Relaxed structures from a DFT study of the reaction Y-O-H* + HfCl4 → Y-O-HfCl3* + HCl (next cycle's ligand exchange; following O-H* + YCp3 → O-Y(C5H5)2* + CpH and then O-Y(C5H5)2* + H2O → O-Y(C5H5)(OH)* + CpH and then O-Y(C5H5)(OH)* + H2O → O-Y(OH)2* + CpH; the grafted Y is bonded to three O and one OH of the surface) on α-cristobalite SiO2(101) with 4.9 single silanols per nm²

They can include metastable forms and reference structures, such as a clean host or a free molecule. Learned potentials proposed many of the starting structures, and made any amorphous part.

A slab (C10H25O64Si32Y), relaxed in r2SCAN+rVV10 with the first 40 atoms held:
132
Lattice="12.8567 0 0 -2.0524 12.6918 0 0 0 25" pbc="T T F"
H 7.08 2.814 6
H 3.353 5.987 6
H -0.375 9.16 6
H 8.755 12.333 6
H 1.73 0.184 6.474
H 10.859 3.357 6.474
H 7.132 6.53 6.474
H 3.405 9.703 6.474
O 5.86 1.102 7.332
O 2.133 4.275 7.332
O 11.262 7.448 7.332
O 7.535 10.621 7.332
Si 6.589 2.542 7.355
Si 2.862 5.715 7.355
Si -0.866 8.888 7.355
Si 8.264 12.061 7.355
Si 2.254 0.295 7.843
O 9.267 0.518 7.774
Si 11.383 3.467 7.843
O 5.539 3.691 7.774
Si 7.656 6.64 7.843
O 1.812 6.864 7.774
Si 3.929 9.813 7.843
O 10.941 10.037 7.774
O 0 2.816 7.898
O 9.129 5.989 7.898
O 5.402 9.162 7.898
O 1.675 12.335 7.898
Si 5.232 0.017 8.345
O 2.383 1.84 8.29
Si 1.505 3.19 8.345
O 11.512 5.013 8.29
Si 10.634 6.363 8.345
O 7.785 8.186 8.29
Si 6.907 9.536 8.345
O 4.058 11.358 8.29
O 7.806 2.577 8.414
O 4.078 5.75 8.414
O 0.351 8.923 8.414
O 9.481 12.096 8.414
Si 9.104 1.718 8.857
O 10.406 2.674 8.865
Si 5.376 4.891 8.859
O 6.681 5.845 8.865
Si 1.652 8.071 8.859
O 2.958 9.018 8.86
Si 10.781 11.237 8.856
O -0.778 12.197 8.861
O 5.27 0.64 9.829
O 1.497 3.85 9.813
O 10.633 6.992 9.83
O 6.961 10.192 9.81
O 8.904 1.149 10.361
O 5.174 4.339 10.369
O 1.465 7.558 10.382
O 10.593 10.661 10.353
Si 4.545 0.417 11.25
O -0.013 2.242 11.246
Si 0.8 3.644 11.247
O 5.466 8.505 11.163
Si 6.241 9.929 11.215
O 1.655 11.734 11.238
O 9.153 5.361 11.275
Si 9.946 6.777 11.269
O 3.581 1.686 11.512
O 5.198 11.13 11.501
O -0.182 4.882 11.572
O 8.935 8.001 11.58
Si 9.337 1.356 11.909
Si 5.595 4.547 11.922
Si 1.884 7.824 11.929
Si 11.035 10.911 11.896
O 10.814 0.787 12.193
O 7.071 3.969 12.204
O 3.363 7.231 12.213
O -0.368 10.316 12.217
O -1.726 12.491 12.217
O 9.408 2.92 12.297
O 5.684 6.116 12.303
O 1.983 9.377 12.341
O 5.708 0.397 12.394
Si 12.366 1.177 12.384
O 1.975 3.659 12.357
Si 8.625 4.326 12.417
O 11.095 6.822 12.407
Si 4.931 7.536 12.357
O 7.363 9.973 12.378
Si 1.167 10.786 12.492
Si 3.267 2.748 12.692
Si -0.419 5.981 12.743
Si 8.7 9.125 12.727
Si 4.974 12.211 12.678
O 8.288 0.515 12.831
O 0.831 7 12.847
O 9.949 10.14 12.827
O 4.54 3.742 12.857
O -0.216 1.84 13.846
O 5.266 8.317 13.761
O 8.881 5.008 13.875
O 1.455 11.565 13.851
O 2.824 1.915 14.018
H 4.969 10.364 13.963
O 4.694 11.298 14.044
H 3.123 0.99 14.071
H 0.714 1.82 14.123
O -0.761 5.234 14.149
H 6.184 8.238 14.069
O 8.327 8.397 14.139
H 9.791 4.97 14.2
H -0.339 4.388 14.333
H 8.728 7.542 14.328
H 2.95 8.231 14.628
H 5.332 1.94 14.794
H 0.516 9.049 15.392
C 2.711 8.749 15.54
Y 2.806 11.407 15.582
C 5.361 1.344 15.694
H 7.502 0.753 15.81
C 1.432 9.164 15.954
C 6.511 0.736 16.241
H 3.271 1.466 16.458
H 4.697 8.878 16.549
C 4.278 1.096 16.574
C 3.638 9.095 16.557
C 1.56 9.778 17.223
C 6.146 0.106 17.449
C 2.922 9.715 17.602
C 4.765 0.331 17.657
H 0.755 10.191 17.814
H 4.756 12.251 18.104
H 3.339 10.084 18.526
H 2.135 12.684 18.505

A slab (C10H25O64Si32Y), relaxed in r2SCAN+rVV10 with the first 40 atoms held:
132
Lattice="12.8567 0 0 -2.0524 12.6918 0 0 0 25" pbc="T T F"
H 7.08 2.814 6
H 3.353 5.987 6
H -0.375 9.16 6
H 8.755 12.333 6
H 1.73 0.184 6.474
H 10.859 3.357 6.474
H 7.132 6.53 6.474
H 3.405 9.703 6.474
O 5.86 1.102 7.332
O 2.133 4.275 7.332
O 11.262 7.448 7.332
O 7.535 10.621 7.332
Si 6.589 2.542 7.355
Si 2.862 5.715 7.355
Si -0.866 8.888 7.355
Si 8.264 12.061 7.355
Si 2.254 0.295 7.843
O 9.267 0.518 7.774
Si 11.383 3.467 7.843
O 5.539 3.691 7.774
Si 7.656 6.64 7.843
O 1.812 6.864 7.774
Si 3.929 9.813 7.843
O 10.941 10.037 7.774
O 0 2.816 7.898
O 9.129 5.989 7.898
O 5.402 9.162 7.898
O 1.675 12.335 7.898
Si 5.232 0.017 8.345
O 2.383 1.84 8.29
Si 1.505 3.19 8.345
O 11.512 5.013 8.29
Si 10.634 6.363 8.345
O 7.785 8.186 8.29
Si 6.907 9.536 8.345
O 4.058 11.358 8.29
O 7.806 2.577 8.414
O 4.078 5.75 8.414
O 0.351 8.923 8.414
O 9.481 12.096 8.414
Si 9.104 1.72 8.853
O 10.405 2.675 8.863
Si 5.373 4.889 8.866
O 6.678 5.844 8.863
Si 1.651 8.066 8.852
O 2.953 9.022 8.864
Si 10.787 11.239 8.856
O -0.775 12.2 8.861
O 5.224 0.662 9.819
O 1.524 3.882 9.794
O 10.62 6.993 9.832
O 6.954 10.169 9.821
O 8.902 1.151 10.353
O 5.165 4.34 10.375
O 1.449 7.519 10.36
O 10.668 10.66 10.367
O -0.038 2.287 11.15
Si 0.803 3.677 11.214
O 5.417 8.553 11.233
Si 6.22 9.961 11.232
Si 4.519 0.509 11.256
O 9.073 5.426 11.287
Si 9.917 6.81 11.271
O 1.645 11.795 11.301
O 3.539 1.745 11.539
O -0.199 4.913 11.507
O 5.211 11.202 11.462
O 8.955 8.075 11.576
Si 9.326 1.402 11.898
Si 5.553 4.551 11.94
Si 1.867 7.765 11.904
Si 11.031 10.981 11.916
O 10.808 0.849 12.191
O 9.395 2.974 12.246
O 7.031 3.97 12.228
O 3.338 7.191 12.205
O -1.741 12.569 12.168
Si 12.357 1.264 12.323
O 5.674 6.13 12.294
O 1.963 9.344 12.253
O 5.704 0.476 12.363
O 1.932 3.681 12.357
Si 8.581 4.358 12.416
O 11.067 6.816 12.413
Si 4.897 7.534 12.394
O 7.342 10.006 12.397
O -0.371 10.439 12.386
Si 1.203 10.746 12.447
Si -0.447 5.961 12.718
Si 8.695 9.18 12.735
Si 4.963 12.272 12.651
O 8.28 0.572 12.824
Si 3.21 2.758 12.789
O 0.793 6.999 12.839
O 9.931 10.222 12.828
O 4.49 3.779 12.884
O -0.187 1.984 13.751
O 5.162 8.266 13.832
O 8.855 5.007 13.884
O 1.696 11.381 13.91
H 0.756 1.958 14.009
H 2.674 11.311 14.009
O 4.572 11.41 13.991
O 2.793 1.929 14.077
O -0.754 5.16 14.1
O 8.36 8.448 14.149
H 4.941 10.519 14.074
H -0.421 4.255 14.173
H 9.767 4.953 14.202
H 6.066 8.199 14.174
H 8.802 7.617 14.352
H -1.958 12.22 14.632
H 6.269 1.305 14.816
H -0.474 10.177 15.522
C -1.396 12.2 15.55
Y 3.17 0.423 15.608
C 5.698 1.23 15.727
H 4.809 3.257 15.873
C -0.629 11.118 16.031
C 4.945 2.274 16.298
H 4.052 11.848 16.443
C 0.694 0.537 16.52
H 0.175 1.483 16.459
C 5.605 0.103 16.586
C -0.114 11.473 17.296
C 4.374 1.798 17.5
C 1.484 0.086 17.601
C 4.796 0.46 17.684
H 0.506 10.853 17.926
H 3.748 2.365 18.174
H 1.692 0.634 18.507
H 2.491 12.516 18.519

A slab (C10H25O64Si32Y), relaxed in r2SCAN+rVV10 with the first 40 atoms held:
132
Lattice="12.8567 0 0 -2.0524 12.6918 0 0 0 25" pbc="T T F"
H 7.08 2.814 6
H 3.353 5.987 6
H -0.375 9.16 6
H 8.755 12.333 6
H 1.73 0.184 6.474
H 10.859 3.357 6.474
H 7.132 6.53 6.474
H 3.405 9.703 6.474
O 5.86 1.102 7.332
O 2.133 4.275 7.332
O 11.262 7.448 7.332
O 7.535 10.621 7.332
Si 6.589 2.542 7.355
Si 2.862 5.715 7.355
Si -0.866 8.888 7.355
Si 8.264 12.061 7.355
Si 2.254 0.295 7.843
O 9.267 0.518 7.774
Si 11.383 3.467 7.843
O 5.539 3.691 7.774
Si 7.656 6.64 7.843
O 1.812 6.864 7.774
Si 3.929 9.813 7.843
O 10.941 10.037 7.774
O 0 2.816 7.898
O 9.129 5.989 7.898
O 5.402 9.162 7.898
O 1.675 12.335 7.898
Si 5.232 0.017 8.345
O 2.383 1.84 8.29
Si 1.505 3.19 8.345
O 11.512 5.013 8.29
Si 10.634 6.363 8.345
O 7.785 8.186 8.29
Si 6.907 9.536 8.345
O 4.058 11.358 8.29
O 7.806 2.577 8.414
O 4.078 5.75 8.414
O 0.351 8.923 8.414
O 9.481 12.096 8.414
Si 9.104 1.718 8.857
O 10.406 2.674 8.865
Si 5.375 4.891 8.859
O 6.68 5.844 8.866
Si 1.647 8.07 8.856
O 2.959 9.012 8.863
Si 10.783 11.238 8.854
O -0.777 12.199 8.86
O 5.279 0.634 9.831
O 1.512 3.856 9.808
O 10.632 6.993 9.83
O 6.972 10.158 9.827
O 8.906 1.157 10.365
O 5.165 4.343 10.37
O 1.415 7.552 10.368
O 10.611 10.666 10.352
O 0.012 2.222 11.215
Si 0.816 3.628 11.238
O 5.477 8.495 11.214
O 1.718 11.681 11.243
Si 4.575 0.384 11.258
O 9.162 5.351 11.266
Si 9.955 6.769 11.273
Si 6.289 9.9 11.255
O 3.584 1.631 11.531
O 5.254 11.113 11.533
O -0.178 4.85 11.572
O 8.947 7.986 11.607
Si 9.358 1.362 11.91
Si 5.594 4.522 11.923
Si 1.869 7.775 11.907
Si 11.064 10.915 11.891
O 3.343 7.132 12.1
O 10.837 0.787 12.172
O 7.077 3.949 12.177
O -0.338 10.31 12.201
O -1.687 12.495 12.217
O 9.426 2.923 12.31
O 1.993 3.634 12.346
Si 4.89 7.493 12.34
O 5.742 0.381 12.397
Si 12.389 1.173 12.366
Si 8.626 4.322 12.407
O 5.666 6.082 12.352
O 11.111 6.793 12.402
O 2 9.317 12.357
O 7.399 9.921 12.424
Si 1.204 10.742 12.492
Si 3.273 2.712 12.692
Si -0.417 5.942 12.749
Si 5.015 12.207 12.691
O 8.319 0.522 12.843
Si 8.762 9.103 12.778
O 9.974 10.168 12.819
O 4.554 3.695 12.857
O 0.839 6.956 12.853
O 5.158 8.314 13.733
O -0.205 1.864 13.819
O 8.837 5.022 13.864
O 1.494 11.517 13.855
O 2.817 1.898 14.027
H 5.042 10.386 13.998
H 3.11 0.972 14.084
H 0.722 1.835 14.108
O -0.751 5.182 14.148
O 4.736 11.31 14.07
H 9.743 5.033 14.201
H 8.552 7.438 14.25
O 8.633 8.397 14.226
H -0.41 4.288 14.27
H 5.042 7.846 14.565
H 2.845 8.275 14.633
H 5.322 1.955 14.772
C 2.696 8.773 15.576
H 0.503 9.101 15.568
Y 2.841 11.428 15.586
C 5.365 1.368 15.677
H 7.515 0.806 15.778
C 1.453 9.205 16.072
C 6.528 0.779 16.218
H 3.28 1.469 16.461
H 4.754 8.908 16.474
C 3.692 9.112 16.53
C 4.293 1.113 16.569
C 1.671 9.818 17.327
C 6.182 0.157 17.436
C 3.052 9.741 17.618
C 4.801 0.365 17.655
H 0.911 10.244 17.967
H 4.806 12.318 18.089
H 4.236 0.028 18.511
H 3.533 10.108 18.511

A slab (C10H25O64Si32Y), relaxed in r2SCAN+rVV10 with the first 40 atoms held:
132
Lattice="12.8567 0 0 -2.0524 12.6918 0 0 0 25" pbc="T T F"
H 7.08 2.814 6
H 3.353 5.987 6
H -0.375 9.16 6
H 8.755 12.333 6
H 1.73 0.184 6.474
H 10.859 3.357 6.474
H 7.132 6.53 6.474
H 3.405 9.703 6.474
O 5.86 1.102 7.332
O 2.133 4.275 7.332
O 11.262 7.448 7.332
O 7.535 10.621 7.332
Si 6.589 2.542 7.355
Si 2.862 5.715 7.355
Si -0.866 8.888 7.355
Si 8.264 12.061 7.355
Si 2.254 0.294 7.843
O 9.266 0.518 7.774
Si 11.383 3.467 7.843
O 5.539 3.691 7.774
Si 7.656 6.64 7.843
O 1.812 6.864 7.774
Si 3.929 9.813 7.843
O 10.942 10.037 7.774
O 0 2.816 7.898
O 9.129 5.989 7.898
O 5.402 9.162 7.898
O 1.675 12.335 7.898
Si 5.232 0.017 8.345
O 2.383 1.84 8.29
Si 1.505 3.19 8.345
O 11.512 5.013 8.29
Si 10.634 6.363 8.345
O 7.785 8.186 8.29
Si 6.907 9.536 8.345
O 4.058 11.358 8.29
O 7.806 2.577 8.414
O 4.078 5.75 8.414
O 0.351 8.923 8.414
O 9.48 12.096 8.414
Si 9.104 1.717 8.857
O 10.406 2.674 8.866
Si 5.376 4.891 8.86
O 6.681 5.845 8.865
Si 1.652 8.071 8.859
O 2.959 9.018 8.861
Si 10.78 11.237 8.855
O -0.778 12.197 8.861
O 5.272 0.641 9.828
O 1.494 3.847 9.815
O 10.632 6.991 9.831
O 6.961 10.194 9.809
O 8.905 1.147 10.361
O 5.172 4.34 10.37
O 1.467 7.559 10.382
O 10.593 10.655 10.35
Si 4.545 0.422 11.248
O 5.47 8.506 11.162
Si 6.242 9.931 11.214
O 1.649 11.741 11.235
O -0.02 2.25 11.258
Si 0.8 3.649 11.252
O 9.154 5.363 11.281
Si 9.945 6.78 11.271
O 3.584 1.693 11.509
O 5.196 11.13 11.5
O -0.176 4.892 11.579
O 8.934 8.004 11.582
Si 9.338 1.354 11.91
Si 5.596 4.548 11.922
Si 1.889 7.831 11.927
Si 11.037 10.91 11.891
O 10.814 0.783 12.196
O 7.071 3.967 12.201
O 3.367 7.235 12.214
O -0.367 10.314 12.214
O -1.722 12.491 12.201
O 9.409 2.918 12.295
O 5.687 6.117 12.303
O 1.99 9.385 12.334
O 5.705 0.397 12.395
Si 12.366 1.174 12.387
O 1.977 3.662 12.361
Si 8.626 4.323 12.418
O 11.095 6.827 12.408
Si 4.935 7.537 12.357
O 7.364 9.978 12.377
Si 1.167 10.789 12.487
Si 3.27 2.75 12.692
Si -0.415 5.994 12.747
Si 8.7 9.13 12.726
Si 4.971 12.211 12.678
O 8.286 0.515 12.831
O 0.834 7.014 12.848
O 9.951 10.143 12.826
O 4.542 3.745 12.86
O 5.271 8.319 13.761
O 1.452 11.566 13.848
O -0.214 1.815 13.857
O 8.878 4.998 13.879
O 2.832 1.913 14.017
H 4.97 10.364 13.962
O 4.69 11.298 14.044
H 3.128 0.986 14.065
H 0.717 1.803 14.127
H 6.19 8.241 14.068
O 8.324 8.407 14.141
H 9.785 4.954 14.21
O -0.757 5.26 14.159
H 8.741 7.563 14.344
H -0.28 4.457 14.388
H 2.955 8.219 14.619
H 5.335 1.926 14.811
H 0.511 9.034 15.355
C 2.705 8.735 15.529
Y 2.798 11.395 15.581
C 5.356 1.329 15.709
H 7.495 0.734 15.843
C 1.42 9.148 15.928
C 6.5 0.716 16.265
H 3.259 1.449 16.455
C 4.265 1.078 16.578
H 4.677 8.861 16.562
C 3.618 9.078 16.559
C 1.533 9.757 17.201
C 6.123 0.083 17.468
C 2.89 9.694 17.597
C 4.741 0.309 17.664
H 0.721 10.168 17.784
H 4.725 12.224 18.127
H 3.294 10.059 18.528
H 2.102 12.66 18.504

A slab (C5H21O65Si32Y), relaxed in r2SCAN+rVV10 with the first 40 atoms held:
124
Lattice="12.8567 0 0 -2.0524 12.6918 0 0 0 25" pbc="T T F"
H 7.08 2.814 6
H 3.353 5.987 6
H -0.375 9.16 6
H 8.755 12.333 6
H 1.73 0.184 6.474
H 10.859 3.357 6.474
H 7.132 6.53 6.474
H 3.405 9.703 6.474
O 5.86 1.102 7.332
O 2.133 4.275 7.332
O 11.262 7.448 7.332
O 7.535 10.621 7.332
Si 6.589 2.542 7.355
Si 2.862 5.715 7.355
Si -0.866 8.888 7.355
Si 8.264 12.061 7.355
Si 2.254 0.294 7.843
O 9.266 0.518 7.774
Si 11.383 3.467 7.843
O 5.539 3.691 7.774
Si 7.656 6.64 7.843
O 1.812 6.864 7.774
Si 3.929 9.813 7.843
O 10.942 10.037 7.774
O 0 2.816 7.898
O 9.129 5.989 7.898
O 5.402 9.162 7.898
O 1.675 12.335 7.898
Si 5.232 0.017 8.345
O 2.383 1.84 8.29
Si 1.505 3.19 8.345
O 11.512 5.013 8.29
Si 10.634 6.363 8.345
O 7.785 8.186 8.29
Si 6.907 9.536 8.345
O 4.058 11.358 8.29
O 7.806 2.577 8.414
O 4.078 5.75 8.414
O 0.351 8.923 8.414
O 9.48 12.096 8.414
Si 9.109 1.721 8.85
O 10.407 2.679 8.865
Si 5.377 4.893 8.855
O 6.68 5.848 8.863
Si 1.65 8.064 8.854
O 2.954 9.02 8.863
Si 10.776 11.236 8.851
O -0.777 12.19 8.864
O 5.233 0.638 9.845
O 1.516 3.839 9.817
O 10.655 7.01 9.822
O 6.951 10.179 9.821
O 1.469 7.474 10.346
O 10.535 10.654 10.336
O 8.942 1.15 10.356
O 5.194 4.331 10.359
O 9.198 5.345 11.23
O 5.459 8.516 11.205
Si 6.264 9.917 11.245
O 1.677 11.704 11.248
Si 4.535 0.409 11.288
O 0.085 2.166 11.251
Si 0.856 3.593 11.263
Si 9.982 6.763 11.259
O -0.176 4.795 11.593
O 8.953 7.964 11.594
O 5.248 11.135 11.564
O 3.585 1.653 11.665
Si 9.421 1.374 11.887
Si 5.661 4.547 11.896
Si 1.923 7.717 11.884
Si 11.046 10.843 11.862
O -0.358 10.184 12.041
O 7.135 3.939 12.148
O 10.882 0.769 12.179
O 3.4 7.116 12.16
O 2.033 9.28 12.236
O -1.671 12.408 12.233
O 9.507 2.935 12.274
O 5.785 6.117 12.267
O 5.716 0.372 12.426
Si 12.449 1.113 12.39
O 2.02 3.643 12.374
Si 8.681 4.317 12.378
O 11.135 6.783 12.394
Si 4.948 7.491 12.362
O 7.395 9.94 12.401
Si 1.159 10.646 12.392
Si -0.394 5.921 12.739
Si 8.727 9.081 12.745
Si 5.038 12.274 12.677
O 8.342 0.578 12.812
Si 3.331 2.79 12.808
O 0.876 6.918 12.829
O 9.987 10.084 12.833
O 4.616 3.782 12.856
O 8.918 5.011 13.836
O 5.213 8.218 13.807
O 1.36 11.283 13.826
O -0.137 1.767 13.855
H 6.117 8.121 14.143
O 4.781 11.492 14.133
H 0.785 1.757 14.158
O 2.943 2.17 14.235
H 9.827 4.968 14.166
O -0.745 5.208 14.162
O 8.37 8.35 14.159
H 5.189 10.616 14.21
H 8.741 7.473 14.308
H -0.307 4.374 14.362
H 3.617 1.733 14.845
Y 2.746 11.639 15.358
H 3.032 8.366 15.461
O 4.624 0.993 15.808
C 2.968 9.14 16.212
H 4.838 1.615 16.503
H 0.778 9.35 16.537
H 5.11 9.633 16.588
C 1.785 9.658 16.781
C 4.065 9.822 16.792
C 2.149 10.661 17.714
C 3.56 10.757 17.725
H 1.468 11.239 18.323
H 4.147 11.421 18.344

A slab (C5H21O65Si32Y), relaxed in r2SCAN+rVV10 with the first 40 atoms held:
124
Lattice="12.8567 0 0 -2.0524 12.6918 0 0 0 25" pbc="T T F"
H 7.08 2.814 6
H 3.353 5.987 6
H -0.375 9.16 6
H 8.755 12.333 6
H 1.73 0.184 6.474
H 10.859 3.357 6.474
H 7.132 6.53 6.474
H 3.405 9.703 6.474
O 5.86 1.102 7.332
O 2.133 4.275 7.332
O 11.262 7.448 7.332
O 7.535 10.621 7.332
Si 6.589 2.542 7.355
Si 2.862 5.715 7.355
Si -0.866 8.888 7.355
Si 8.264 12.061 7.355
Si 2.254 0.294 7.843
O 9.266 0.518 7.774
Si 11.383 3.467 7.843
O 5.539 3.691 7.774
Si 7.656 6.64 7.843
O 1.812 6.864 7.774
Si 3.929 9.813 7.843
O 10.942 10.037 7.774
O 0 2.816 7.898
O 9.129 5.989 7.898
O 5.402 9.162 7.898
O 1.675 12.335 7.898
Si 5.232 0.017 8.345
O 2.383 1.84 8.29
Si 1.505 3.19 8.345
O 11.512 5.013 8.29
Si 10.634 6.363 8.345
O 7.785 8.186 8.29
Si 6.907 9.536 8.345
O 4.058 11.358 8.29
O 7.806 2.577 8.414
O 4.078 5.75 8.414
O 0.351 8.923 8.414
O 9.48 12.096 8.414
Si 10.778 11.239 8.849
Si 9.106 1.72 8.85
O 10.408 2.675 8.865
Si 5.375 4.894 8.862
O 6.683 5.842 8.864
Si 1.646 8.066 8.855
O 2.955 9.014 8.864
O -0.775 12.193 8.863
O 5.286 0.625 9.842
O 1.536 3.833 9.822
O 10.63 6.995 9.83
O 6.979 10.149 9.831
O 10.556 10.672 10.34
O 8.919 1.144 10.35
O 5.168 4.364 10.378
O 1.406 7.513 10.352
O 0.063 2.164 11.21
O 5.52 8.439 11.209
O 1.728 11.643 11.203
Si 4.587 0.345 11.267
Si 0.86 3.575 11.257
O 9.191 5.338 11.274
Si 9.977 6.757 11.284
Si 6.3 9.854 11.255
O 5.266 11.075 11.535
O 3.604 1.578 11.599
O -0.151 4.78 11.604
O 8.967 7.967 11.642
Si 9.395 1.354 11.883
Si 5.623 4.544 11.928
Si 1.897 7.705 11.884
Si 11.059 10.878 11.864
O 3.368 7.066 12.044
O 10.867 0.756 12.141
O 7.099 3.932 12.141
O -0.345 10.22 12.06
O -1.651 12.446 12.238
O 9.464 2.911 12.285
O 2.026 9.259 12.304
O 5.739 0.3 12.43
Si 12.421 1.127 12.358
O 2.019 3.555 12.386
Si 8.644 4.302 12.401
O 5.708 6.091 12.39
O 11.152 6.762 12.393
Si 4.889 7.49 12.377
O 7.406 9.896 12.432
Si 1.18 10.65 12.387
Si 3.337 2.69 12.745
Si 5.063 12.192 12.669
O 8.346 0.523 12.809
Si -0.39 5.898 12.756
O 0.874 6.9 12.848
Si 8.776 9.093 12.8
O 9.996 10.147 12.831
O 4.591 3.703 12.857
O 5.051 8.33 13.749
O -0.205 1.823 13.816
O 1.411 11.365 13.796
O 8.816 4.959 13.876
H 0.706 1.799 14.142
O 2.995 1.918 14.142
H 5.323 10.478 14.073
O 4.856 11.337 14.094
H 3.203 0.972 14.163
H 9.717 5.092 14.195
O -0.721 5.162 14.169
H -0.441 4.245 14.265
O 8.69 8.443 14.275
H 8.164 7.646 14.386
H 4.314 8.4 14.433
Y 2.853 10.969 15.315
O 3.242 8.907 15.496
H 5.081 1.502 15.99
H 3.115 8.2 16.129
H 2.713 0.378 16.552
C 4.928 0.603 16.57
C 3.679 0.013 16.868
H 6.999 0.021 17.155
C 3.884 12.516 17.19
C 1.863 11.559 17.665
C 3.258 11.45 17.873
H 1.107 10.9 18.069
H 3.757 10.683 18.448

A slab (C5H21O65Si32Y), relaxed in r2SCAN+rVV10 with the first 40 atoms held:
124
Lattice="12.8567 0 0 -2.0524 12.6918 0 0 0 25" pbc="T T F"
H 7.08 2.814 6
H 3.353 5.987 6
H -0.375 9.16 6
H 8.755 12.333 6
H 1.73 0.184 6.474
H 10.859 3.357 6.474
H 7.132 6.53 6.474
H 3.405 9.703 6.474
O 5.86 1.102 7.332
O 2.133 4.275 7.332
O 11.262 7.448 7.332
O 7.535 10.621 7.332
Si 6.589 2.542 7.355
Si 2.862 5.715 7.355
Si -0.866 8.888 7.355
Si 8.264 12.061 7.355
Si 2.254 0.294 7.843
O 9.266 0.518 7.774
Si 11.383 3.467 7.843
O 5.539 3.691 7.774
Si 7.656 6.64 7.843
O 1.812 6.864 7.774
Si 3.929 9.813 7.843
O 10.942 10.037 7.774
O 0 2.816 7.898
O 9.129 5.989 7.898
O 5.402 9.162 7.898
O 1.675 12.335 7.898
Si 5.232 0.017 8.345
O 2.383 1.84 8.29
Si 1.505 3.19 8.345
O 11.512 5.013 8.29
Si 10.634 6.363 8.345
O 7.785 8.186 8.29
Si 6.907 9.536 8.345
O 4.058 11.358 8.29
O 7.806 2.577 8.414
O 4.078 5.75 8.414
O 0.351 8.923 8.414
O 9.48 12.096 8.414
Si 10.778 11.238 8.849
Si 9.107 1.72 8.85
O 10.408 2.675 8.865
Si 5.376 4.895 8.863
O 6.683 5.842 8.864
Si 1.645 8.066 8.854
O 2.956 9.013 8.865
O -0.775 12.193 8.863
O 5.284 0.623 9.843
O 1.534 3.833 9.822
O 10.635 6.997 9.829
O 6.98 10.147 9.832
O 10.555 10.671 10.34
O 8.919 1.148 10.353
O 5.17 4.37 10.382
O 1.4 7.514 10.351
O 0.066 2.159 11.211
O 5.52 8.436 11.209
O 1.727 11.639 11.208
Si 4.586 0.341 11.268
Si 0.858 3.572 11.257
O 9.193 5.331 11.261
Si 9.976 6.752 11.278
Si 6.302 9.85 11.256
O 5.269 11.072 11.536
O 3.602 1.575 11.601
O -0.156 4.774 11.605
O 8.962 7.958 11.634
Si 9.393 1.355 11.886
Si 5.62 4.55 11.933
Si 1.891 7.702 11.883
Si 11.055 10.874 11.865
O 3.363 7.064 12.036
O 10.866 0.76 12.145
O -0.348 10.218 12.063
O 7.098 3.944 12.15
O -1.656 12.441 12.242
O 9.458 2.911 12.295
O 2.02 9.255 12.311
O 5.739 0.297 12.43
Si 12.42 1.125 12.36
O 2.019 3.556 12.384
Si 8.646 4.306 12.398
O 5.698 6.095 12.403
O 11.147 6.757 12.391
Si 4.88 7.495 12.377
O 7.407 9.889 12.434
Si 1.177 10.647 12.392
Si 3.335 2.689 12.744
Si 5.063 12.188 12.67
O 8.344 0.521 12.811
Si -0.396 5.894 12.754
O 0.87 6.894 12.846
Si 8.775 9.08 12.797
O 9.991 10.139 12.828
O 4.591 3.7 12.857
O 5.028 8.351 13.74
O -0.201 1.821 13.818
O 1.409 11.361 13.801
O 8.836 4.984 13.865
H 0.712 1.799 14.14
O 2.987 1.918 14.141
H 5.301 10.46 14.061
O 4.855 11.331 14.093
H 3.198 0.973 14.165
H 9.744 5.075 14.184
O -0.734 5.159 14.168
H -0.436 4.248 14.272
H 8.3 7.535 14.335
O 8.687 8.412 14.264
H 4.306 8.408 14.439
Y 2.857 10.982 15.32
O 3.261 8.926 15.53
H 5.035 1.522 15.955
H 3.19 8.244 16.199
C 4.91 0.628 16.549
H 2.699 0.359 16.569
C 3.677 0.018 16.874
H 6.999 0.093 17.108
C 3.89 12.568 17.162
C 1.896 11.578 17.681
C 3.296 11.497 17.866
H 1.159 10.909 18.104
H 3.819 10.746 18.439
